Relaxed structures from a DFT study of rutile TiO2 with 1 Hf for Ti in 8 formula units; (110) film clamped to the lattice of RuO2

They can include metastable forms, forms that only their symmetry keeps from distorting, and reference structures, such as a clean host or a free molecule. Many lattices were held, and may come from another functional. Learned potentials proposed many of the starting structures, and made any amorphous part.

A crystal, started in the rutile structure (1 Hf, 16 O and 7 Ti atoms), relaxed in PBEsol while clamped as a (110) film:
24
Lattice="4.5663 4.5653 -0.0001 4.492 -4.492 0.0007 -4.5296 -0.0361 -6.1877" pbc="T T T"
Ti 4.506 0.027 -6.152
O -1.382 -1.371 -6.145
Ti 0.064 -0.012 -6.139
O 1.355 1.363 -6.142
Ti 2.183 -2.346 -4.729
O 0.876 -0.877 -4.67
O -0.881 0.877 -4.68
O 3.636 0.914 -4.701
O 0.901 3.649 -4.709
Ti 2.344 2.365 -4.626
O 1.319 -3.169 -3.244
O 3.149 -1.338 -3.23
Ti 4.456 -0.006 -3.085
Ti 0.07 0.095 -3.09
O 1.388 1.407 -3.133
O 3.163 3.182 -3.122
O 3.658 -3.647 -1.59
Hf 2.211 -2.263 -1.583
O 0.829 -0.82 -1.592
O 5.388 -0.833 -1.594
O 3.644 0.913 -1.609
Ti 2.345 2.334 -1.575
O 1.386 1.395 -0.062
O 3.164 3.175 -0.074

A crystal, started in the rutile structure (HfTi7O16), relaxed in r2SCAN+rVV10 while clamped as a (110) film:
{"group": "Cm", "cell": {"a": 13.993, "b": 6.345, "c": 6.44, "beta": 117.39}, "sites": [["Hf", "2a", 0.1288, 0.5, 0.1243], ["O", "2a", 0.0053, 0, 0.3089], ["O", "2a", 0.0063, 0, 0.6998], ["O", "2a", 0.253, 0, 0.9472], ["O", "2a", 0.2534, 0, 0.5582], ["O", "2a", 0.2613, 0.5, 0.4596], ["O", "2a", 0.2624, 0.5, 0.0597], ["O", "2a", 0.4971, 0, 0.1953], ["O", "2a", 0.4971, 0, 0.7948], ["O", "4b", 0.1291, 0.1852, 0.1289], ["O", "4b", 0.1296, 0.3058, 0.6282], ["O", "4b", 0.3784, 0.1955, 0.3776], ["O", "4b", 0.3805, 0.3044, 0.8783], ["Ti", "2a", 0.1285, 0, 0.6376], ["Ti", "2a", 0.2512, 0.5, 0.7407], ["Ti", "2a", 0.2512, 0, 0.2647], ["Ti", "2a", 0.3748, 0, 0.8867], ["Ti", "2a", 0.383, 0.5, 0.3676], ["Ti", "2a", 0.4979, 0, 0.5021], ["Ti", "2a", 0.499, 0.5, 0.9948]]}

A crystal, started in the rutile structure (1 Hf, 16 O and 7 Ti atoms), relaxed in LDA while clamped as a (110) film:
24
Lattice="4.5168 4.516 -0.0005 4.4458 -4.4458 0.0004 -4.4815 -0.0349 -6.1544" pbc="T T T"
O -1.364 -1.356 -6.104
O 1.342 1.349 -6.082
Ti 2.197 -2.269 -4.708
O 3.601 0.903 -4.665
O 0.893 3.612 -4.665
O 0.865 -0.869 -4.638
O -0.872 0.868 -4.642
Ti 2.279 2.306 -4.599
O 1.304 -3.135 -3.225
O 3.115 -1.324 -3.202
Ti 4.415 0.032 -3.119
Ti 0.037 0.064 -3.12
O 1.378 1.386 -3.098
O 3.138 3.147 -3.095
O 3.625 -3.616 -1.575
Hf 2.182 -2.255 -1.575
O 0.82 -0.813 -1.573
O 5.341 -0.82 -1.575
O 3.618 0.903 -1.577
Ti 2.305 2.308 -1.574
O 1.372 1.379 -0.055
O 3.134 3.142 -0.057
Ti 0.011 0.002 -0.009
Ti 4.515 0.005 -0.007
